Relaxed surfaces of AlMg15Te8Se8 (R3m)

Miller indices refer to the conventional cell with roughly a = 17.4 Å, c = 21.2 Å. A slab's termination, or an adsorbate's site, needn't be the most stable one. Unless it was free, the lattice is the bulk crystal's, which may come from another functional.

A (11-20) slab (4 Al, 60 Mg, 32 Se and 32 Te atoms), relaxed in r2SCAN with the first 64 atoms held:
128
Lattice="12.405 0 0 -0.1735 17.481 0 0 0 30.1017" pbc="T T F"
Mg 9.143 2.093 11.74
Se 10.672 4.209 11.81
Te 4.508 4.282 11.84
Mg 9.056 6.265 11.817
Te 10.73 8.594 11.754
Se 4.489 8.651 11.78
Mg 9.182 10.939 11.804
Te 4.423 12.98 11.836
Mg 3.005 15.352 11.824
Mg 2.879 2.021 11.909
Mg 3.016 6.574 11.884
Mg 2.849 10.689 11.878
Se 10.709 12.978 11.87
Mg 9.082 15.04 11.876
Te 10.614 17.369 11.878
Se 4.475 0.035 12.132
Mg 12.157 4.12 14.005
Se 7.653 6.483 14.025
Mg 5.957 8.547 13.955
Mg -0.047 8.717 14.042
Te 7.588 10.806 14.024
Se 1.332 10.86 14.004
Mg 6.07 13.113 14.042
Te 1.288 15.122 14.033
Se 1.419 2.119 14.091
Te 7.675 2.066 14.071
Mg 6.157 4.372 14.053
Te 1.374 6.381 14.062
Mg 12.07 12.861 14.09
Se 7.567 15.224 14.07
Mg 5.87 17.287 14.139
Mg -0.134 17.458 14.053
Se 4.388 8.775 15.962
Mg 2.936 1.949 16.217
Se 10.796 4.238 16.224
Mg 9.169 6.3 16.218
Te 10.701 8.628 16.217
Mg 2.792 10.761 16.185
Mg 2.929 15.315 16.211
Mg 9.269 2.199 16.29
Te 4.51 4.24 16.258
Mg 3.092 6.611 16.271
Se 10.586 12.95 16.285
Te 4.421 13.022 16.255
Mg 8.97 15.006 16.277
Te 10.644 17.335 16.34
Se 4.402 17.392 16.315
Mg 9.056 10.834 16.354
Se 1.359 1.942 18.448
Te 7.599 2.026 18.448
Mg 12.174 4.165 18.448
Mg 6.182 4.449 18.448
Se 7.917 6.307 18.448
Te 1.402 6.415 18.448
Al 5.512 7.877 18.448
Mg -0.082 8.737 18.448
Te 7.299 10.432 18.448
Se 1.376 10.876 18.448
Mg 12.051 12.85 18.448
Mg 6.084 12.913 18.448
Se 7.515 15.098 18.448
Te 1.231 15.241 18.448
Mg 5.884 17.189 18.448
Al 12.195 17.429 18.448
Te 4.632 4.307 7.118
Te 4.517 12.996 7.075
Te 10.807 17.407 7.094
Te 10.914 8.603 7.369
Se 4.572 0.088 7.508
Se 4.582 8.709 7.519
Se 10.884 12.948 7.484
Se 10.631 4.175 7.595
Mg 3.398 6.575 7.822
Mg 9.418 1.977 7.912
Mg 9.519 10.943 7.92
Mg 9.7 15.101 8.048
Mg 3.298 2.13 8.05
Mg 9.505 6.319 8.135
Mg 3.324 10.797 8.053
Mg 3.461 15.287 8.089
Mg 12.326 0.019 9.508
Mg 6.083 4.237 9.495
Mg 5.881 13.498 9.475
Te 1.301 6.487 9.627
Mg 5.997 8.583 9.637
Al 12.268 8.688 9.597
Te 7.448 10.961 9.633
Te 7.335 1.739 9.663
Mg 12.109 4.106 9.653
Se 7.54 6.423 9.727
Se 1.283 10.672 9.732
Mg 12.138 12.879 9.687
Te 1.242 15.184 9.681
Se 7.788 15.223 9.693
Al 5.36 16.658 9.68
Se 1.405 2.147 9.771
Se 10.532 12.946 20.525
Te 10.619 17.357 20.55
Se 10.789 4.21 20.621
Te 4.466 4.255 20.65
Mg 8.987 15.025 20.576
Se 4.376 17.355 20.578
Mg 2.951 1.937 20.651
Mg 9.188 2.205 20.739
Mg 9.197 6.309 20.652
Te 10.701 8.639 20.684
Mg 2.748 10.773 20.74
Mg 8.982 10.817 20.689
Te 4.391 13.027 20.673
Mg 2.935 6.589 20.852
Se 4.301 8.747 20.886
Mg 2.841 15.29 20.854
Mg 6.342 17.332 22.222
Mg 0.292 4.189 22.308
Mg 6.39 8.608 22.286
Mg -0.01 12.921 22.279
Mg 6.511 4.322 22.448
Mg 6.433 13.067 22.481
Mg 0.172 17.426 22.494
Mg 0.258 8.69 22.561
Se 7.687 6.486 22.705
Se 7.64 15.247 22.71
Se 1.558 2.072 22.77
Se 1.325 10.913 22.85
Te 7.833 2.046 23.146
Te 7.742 10.816 23.177
Te 1.347 15.121 23.186
Te 1.517 6.399 23.261

A (11-20) slab (4 Al, 60 Mg, 32 Se and 32 Te atoms), relaxed in r2SCAN with the first 64 atoms held:
128
Lattice="12.405 0 0 -0.1735 17.481 0 0 0 29.8304" pbc="T T F"
Mg 12.157 4.12 11.519
Se 7.653 6.483 11.539
Mg 5.957 8.547 11.469
Te 7.588 10.806 11.537
Se 1.332 10.86 11.518
Te 1.288 15.122 11.546
Se 1.419 2.119 11.604
Te 7.675 2.066 11.585
Mg 6.157 4.372 11.567
Te 1.374 6.381 11.576
Mg -0.047 8.717 11.556
Mg 12.07 12.861 11.604
Mg 6.07 13.113 11.556
Se 7.567 15.224 11.583
Mg -0.134 17.458 11.567
Mg 5.87 17.287 11.653
Se 4.388 8.775 13.476
Mg 2.936 1.949 13.731
Se 10.796 4.238 13.738
Mg 9.169 6.3 13.732
Te 10.701 8.628 13.731
Mg 2.792 10.761 13.699
Mg 2.929 15.315 13.725
Mg 9.269 2.199 13.804
Te 4.51 4.24 13.772
Mg 3.092 6.611 13.785
Se 10.586 12.95 13.799
Te 4.421 13.022 13.769
Mg 8.97 15.006 13.791
Se 4.402 17.392 13.829
Mg 9.056 10.834 13.868
Te 10.644 17.335 13.854
Se 1.359 1.942 15.962
Te 7.599 2.026 15.962
Mg 12.174 4.165 15.962
Mg 6.182 4.449 15.962
Se 7.917 6.307 15.962
Te 1.402 6.415 15.962
Al 5.512 7.877 15.962
Mg -0.082 8.737 15.962
Te 7.299 10.432 15.962
Se 1.376 10.876 15.962
Mg 12.051 12.85 15.962
Mg 6.084 12.913 15.962
Se 7.515 15.098 15.962
Te 1.231 15.241 15.962
Mg 5.884 17.189 15.962
Al 12.195 17.429 15.962
Mg 9.269 2.199 18.12
Mg 3.092 6.611 18.14
Mg 9.056 10.834 18.056
Se 10.586 12.95 18.126
Mg 8.97 15.006 18.133
Te 10.644 17.335 18.07
Se 4.402 17.392 18.096
Mg 2.936 1.949 18.194
Te 4.51 4.24 18.152
Se 10.796 4.238 18.186
Mg 9.169 6.3 18.192
Te 10.701 8.628 18.194
Mg 2.792 10.761 18.225
Te 4.421 13.022 18.156
Mg 2.929 15.315 18.2
Se 4.388 8.775 18.448
Te 7.716 1.916 6.819
Te 7.725 10.804 6.77
Te 1.461 15.11 6.84
Te 1.394 6.569 6.93
Al 5.654 17.124 6.882
Se 7.697 6.451 7.208
Se 1.541 2.148 7.308
Se 7.552 15.305 7.287
Mg 6.553 4.227 7.441
Se 1.324 10.703 7.351
Mg 6.453 13.122 7.443
Mg 0.198 17.426 7.518
Mg 6.453 8.569 7.661
Mg 0.179 4.166 7.814
Al 0.257 8.685 7.766
Mg 0.119 12.984 7.841
Mg 9.095 2.087 9.149
Mg 9.065 11.013 9.171
Mg 2.94 15.359 9.209
Te 4.522 4.259 9.299
Mg 9.031 6.249 9.342
Mg 3.004 6.539 9.313
Se 4.495 8.634 9.31
Te 10.637 8.634 9.307
Te 4.425 12.992 9.291
Mg 2.975 1.919 9.442
Se 10.645 4.224 9.43
Mg 8.95 15.154 9.356
Te 10.611 17.379 9.377
Mg 2.922 10.696 9.457
Se 10.597 13.042 9.477
Se 4.416 17.403 9.536
Se 1.444 2.076 20.299
Te 7.632 2.05 20.347
Se 7.594 6.458 20.284
Se 1.299 10.852 20.348
Mg 12.046 12.855 20.336
Se 7.508 15.206 20.251
Mg 5.863 17.255 20.286
Mg 12.237 4.162 20.376
Te 1.4 6.436 20.385
Te 7.529 10.814 20.385
Te 1.24 15.148 20.374
Mg 6.083 4.364 20.495
Mg 5.945 8.529 20.489
Mg 12.243 8.724 20.549
Mg 5.983 13.099 20.506
Mg 12.179 17.474 20.515
Mg 3.324 10.692 21.928
Mg 3.406 2.019 21.955
Mg 9.518 6.4 21.972
Mg 9.415 15.126 21.959
Mg 9.609 2.149 22.202
Mg 3.385 6.497 22.242
Mg 9.527 10.859 22.215
Mg 3.276 15.194 22.187
Se 4.465 17.366 22.403
Se 10.8 4.3 22.474
Se 10.686 13.043 22.474
Se 4.577 8.636 22.646
Te 4.698 4.215 22.9
Te 10.812 8.596 22.935
Te 4.575 12.943 22.885
Te 10.72 17.345 22.857

A (01-12) slab (4 Al, 60 Mg, 32 Se and 32 Te atoms), relaxed in r2SCAN with the first 64 atoms held:
128
Lattice="12.405 0 0 0 17.6045 0 0 0 29.9851" pbc="T T F"
Te 7.213 8.802 11.327
Se 1.185 0 11.577
Mg 2.763 2.232 11.584
Mg 2.763 15.373 11.584
Te 7.426 0 11.661
Te 7.501 4.377 11.701
Mg 2.705 6.539 11.656
Mg 8.969 6.708 11.728
Mg 8.969 10.896 11.728
Mg 2.705 11.065 11.656
Te 7.501 13.227 11.701
Mg 9.096 2.158 11.834
Se 1.246 4.358 11.755
Se 1.289 8.802 11.77
Se 1.246 13.247 11.755
Mg 9.096 15.447 11.834
Mg 11.964 8.802 13.745
Mg 12 0 13.8
Mg 11.983 4.444 13.756
Se 10.499 6.639 13.845
Mg 5.997 8.802 13.808
Se 10.499 10.966 13.845
Mg 11.983 13.161 13.756
Te 4.336 2.19 13.875
Se 10.623 2.224 13.873
Te 4.334 6.609 13.917
Te 4.334 10.996 13.917
Te 4.336 15.414 13.875
Se 10.623 15.38 13.873
Mg 5.983 4.396 14.007
Mg 5.983 13.209 14.007
Mg 6.008 0 14.085
Se 7.743 0 15.942
Mg 8.995 2.23 15.935
Mg 8.883 6.631 15.9
Mg 8.883 10.973 15.9
Mg 8.995 15.374 15.935
Te 1.228 0 16.05
Te 1.201 4.386 16.017
Se 7.428 8.802 15.993
Te 1.201 13.218 16.017
Se 7.48 4.423 16.118
Te 1.144 8.802 16.136
Se 7.48 13.181 16.118
Mg 2.918 2.177 16.247
Mg 2.842 6.565 16.21
Mg 2.842 11.04 16.21
Mg 2.918 15.427 16.247
Al 5.338 0 17.512
Mg 5.798 8.802 18.084
Mg 5.783 4.493 18.182
Te 10.557 6.694 18.23
Te 10.557 10.91 18.23
Mg 5.783 13.111 18.182
Te 10.527 2.232 18.263
Se 4.315 6.669 18.287
Al 12.109 8.802 18.324
Se 4.315 10.936 18.287
Te 10.527 15.373 18.263
Mg 12.15 0 18.372
Se 4.215 2.486 18.411
Mg 12.185 4.407 18.352
Mg 12.185 13.198 18.352
Se 4.215 15.118 18.411
Te 1.368 4.53 7.021
Te 0.765 8.802 7.021
Te 1.368 13.075 7.021
Te 1.166 0 7.284
Se 7.262 8.802 7.252
Se 7.249 0 7.353
Se 7.23 4.39 7.436
Se 7.23 13.215 7.436
Mg 2.657 6.945 7.603
Mg 2.657 10.659 7.603
Mg 2.606 2.304 7.77
Mg 2.606 15.301 7.77
Mg 8.36 2.194 7.914
Mg 8.36 15.411 7.914
Mg 8.297 6.612 8.009
Al 4.932 8.802 8.032
Mg 8.297 10.992 8.009
Mg 5.76 0 9.418
Mg 0.011 4.455 9.434
Mg 0.011 13.149 9.434
Al 12.235 0 9.53
Te 10.708 2.153 9.486
Mg 5.711 4.459 9.487
Te 10.597 6.54 9.508
Te 10.597 11.065 9.508
Mg 5.711 13.145 9.487
Te 10.708 15.452 9.486
Se 4.358 2.195 9.571
Se 4.298 6.634 9.588
Mg 12.221 8.802 9.571
Se 4.298 10.97 9.588
Se 4.358 15.41 9.571
Te 7.14 0 20.036
Se 1.181 8.802 20.226
Se 1.311 0 20.397
Se 1.215 4.434 20.443
Mg 2.697 6.565 20.359
Te 7.361 8.802 20.447
Mg 2.697 11.04 20.359
Se 1.215 13.17 20.443
Mg 2.678 2.259 20.481
Te 7.394 4.433 20.504
Te 7.394 13.172 20.504
Mg 2.678 15.345 20.481
Mg 8.925 2.095 20.563
Mg 8.925 15.51 20.563
Mg 9.057 6.627 20.682
Mg 9.057 10.978 20.682
Mg 11.755 0 22.035
Mg 5.299 0 22.055
Mg 11.663 4.356 22.069
Mg 11.758 8.802 22.075
Mg 11.663 13.249 22.069
Mg 5.263 4.399 22.224
Mg 5.284 8.802 22.224
Mg 5.263 13.206 22.224
Se 10.542 2.15 22.555
Se 10.663 6.615 22.637
Se 10.663 10.99 22.637
Se 10.542 15.455 22.555
Te 3.849 6.622 22.867
Te 3.849 10.982 22.867
Te 3.951 2.175 22.951
Te 3.951 15.429 22.951

A (12-32) slab (6 Al, 90 Mg, 48 Se and 48 Te atoms), relaxed in r2SCAN with the first 80 atoms held:
192
Lattice="17.4818 0 0 -0.1231 21.5357 0 0 0 30.0011" pbc="T T F"
Te 10.236 11.409 12.23
Mg 1.869 3.469 12.315
Te 6.365 0.745 12.378
Se 10.546 0.743 12.375
Te 15.018 0.793 12.447
Mg 10.537 3.476 12.379
Te 1.827 11.533 12.407
Se 14.9 11.56 12.444
Mg 14.793 14.172 12.382
Mg 6.085 14.285 12.44
Se 1.997 0.804 12.462
Mg 6.421 3.553 12.478
Mg 10.62 14.134 12.463
Mg 1.983 14.26 12.53
Mg 15.198 3.548 12.576
Se 6.105 11.74 12.701
Se 17.349 4.559 13.475
Mg 17.105 7.102 13.599
Mg 12.617 17.733 13.639
Mg 3.876 17.803 13.59
Te 4.114 4.363 13.705
Te 12.813 4.361 13.708
Mg 8.364 6.952 13.705
Se 12.721 15.084 13.691
Te 8.398 15.182 13.71
Se 8.483 4.328 13.759
Mg 4.188 7.122 13.779
Mg 12.929 7.114 13.785
Te 17.105 15.098 13.805
Se 4.008 15.205 13.757
Mg 8.471 17.915 13.813
Mg 17.212 17.906 13.819
Mg 14.793 10.622 14.883
Mg 10.62 10.711 14.875
Se 10.6 18.752 14.936
Mg 1.746 21.305 14.922
Mg 10.414 21.363 14.95
Te 1.866 7.999 14.99
Se 6.284 7.974 15.035
Te 10.607 7.96 15.018
Se 15.025 8.01 15.009
Mg 6.085 10.639 15.009
Mg 1.983 10.732 15.016
Se 1.859 18.681 14.986
Te 6.121 18.703 14.967
Te 14.862 18.727 14.95
Mg 6.298 21.43 15.056
Mg 15.075 21.524 15.084
Al 16.44 3.169 15.818
Mg 12.606 14.159 16.134
Te 4.114 0.777 16.232
Se 8.483 0.84 16.217
Te 12.813 0.781 16.231
Mg 8.265 3.437 16.198
Se 12.721 11.547 16.183
Te 17.105 11.651 16.234
Mg 3.921 14.18 16.164
Se 17.349 0.495 16.339
Mg 3.988 3.527 16.327
Mg 13.006 3.535 16.338
Te 8.398 11.533 16.281
Se 4.008 11.569 16.319
Mg 8.491 14.293 16.323
Al 17.184 14.268 16.289
Te 1.495 4.213 17.3
Se 1.682 15.083 17.445
Te 14.982 15.086 17.448
Mg 1.673 17.816 17.449
Mg 10.487 17.809 17.385
Te 10.568 4.338 17.477
Se 6.159 4.364 17.514
Mg 1.879 6.939 17.533
Mg 6.052 6.976 17.452
Mg 14.826 7.089 17.51
Te 6.154 15.134 17.517
Se 10.615 15.144 17.532
Mg 15.039 17.893 17.548
Mg 10.724 7.065 17.6
Mg 6.334 17.888 17.646
Se 14.845 4.545 17.771
Te 15.229 7.952 6.989
Te 10.911 18.777 7.034
Te 3.58 18.388 7.519
Te 8.019 7.765 7.629
Mg 0.385 8.594 7.755
Mg 13.565 19.434 7.789
Mg 14.868 10.436 7.898
Mg 6.633 10.118 8.009
Mg 2.425 20.891 7.986
Mg 10.606 21.253 7.966
Te 17.457 0.343 8.337
Te 4.121 11.21 8.288
Te 12.449 11.502 8.38
Te 8.284 0.641 8.624
Se 17.086 11.332 8.714
Se 12.888 0.658 8.783
Se 4.412 0.753 8.806
Mg 17.398 2.952 9.035
Mg 4.202 13.807 9.006
Mg 8.608 3.256 9.143
Mg 12.89 14.021 9.084
Se 8.26 11.587 9.204
Mg 3.933 3.098 9.288
Mg 16.98 13.735 9.338
Mg 12.704 3.108 9.363
Mg 8.18 14.068 9.489
Mg 15.009 7.139 9.647
Mg 5.557 18.048 9.618
Te 15.1 4.309 9.739
Mg 10.663 18.075 9.714
Se 1.86 4.37 9.832
Te 6.278 4.434 9.806
Mg 1.689 7.111 9.757
Mg 6.443 7.182 9.846
Mg 10.003 7.452 9.759
Te 1.868 15.01 9.797
Te 10.577 15.267 9.828
Mg 2.093 17.823 9.796
Mg 14.857 17.941 9.792
Se 10.61 4.512 9.934
Se 14.964 15.144 9.967
Se 6.036 15.298 9.961
Te 12.582 7.897 10.941
Mg 12.791 10.659 11.046
Te 8.215 18.811 10.977
Te 4.085 7.924 11.071
Mg 4.098 10.672 11.073
Te 17.239 18.599 11.103
Mg 17.267 21.404 11.147
Se 16.97 7.954 11.166
Mg 16.964 10.505 11.188
Se 12.65 18.682 11.239
Mg 12.648 21.269 11.229
Mg 3.877 21.423 11.169
Al 8.421 21.451 11.164
Se 3.89 18.845 11.341
Al 7.918 10.722 11.399
Se 8.156 8.289 11.487
Se 12.795 8.068 18.693
Se 8.505 18.767 18.705
Mg 17.424 0.046 18.804
Mg 8.434 0.084 18.85
Te 8.299 7.931 18.798
Se 3.94 8.04 18.766
Mg 12.628 10.72 18.812
Mg 4.207 10.804 18.778
Te 3.923 18.709 18.771
Mg 12.744 0.154 18.919
Mg 17.037 10.872 18.946
Te 12.764 18.755 18.942
Se 17.068 18.764 18.863
Mg 4.174 0.021 19.007
Te 17.179 7.985 18.976
Mg 8.482 10.783 19.08
Se 15.095 0.85 19.725
Se 1.908 11.574 19.731
Se 6.34 0.846 19.925
Se 10.616 11.675 19.935
Mg 6.15 3.358 19.953
Mg 10.596 14.183 19.999
Mg 1.805 3.276 20.117
Mg 1.806 14.197 20.102
Mg 14.873 3.569 20.205
Mg 10.681 3.413 20.26
Mg 6.198 14.157 20.27
Te 10.59 0.656 20.428
Mg 1.942 9.186 20.437
Te 14.831 11.3 20.358
Mg 14.935 14.018 20.359
Te 1.941 0.543 20.492
Te 6.212 11.407 20.454
Mg 15.035 20.042 20.507
Al 7.943 17.518 20.723
Mg 12.319 6.751 20.896
Se 4.016 4.174 21.03
Mg 3.769 6.57 20.984
Al 9.015 6.719 21.025
Se 8.45 15.295 21.014
Mg 16.801 17.299 21.031
Se 17.159 14.899 21.213
Mg 4.642 17.528 21.167
Se 12.77 4.364 21.337
Mg 0.241 6.526 21.405
Mg 13.26 17.384 21.385
Te 8.295 4.366 21.524
Te 3.93 14.994 21.622
Te 17.109 3.999 21.73
Te 12.664 14.856 21.693
Se 10.53 7.954 22.136
Se 6.625 18.715 22.085
Se 2.143 7.8 22.442
Se 15.183 18.574 22.463
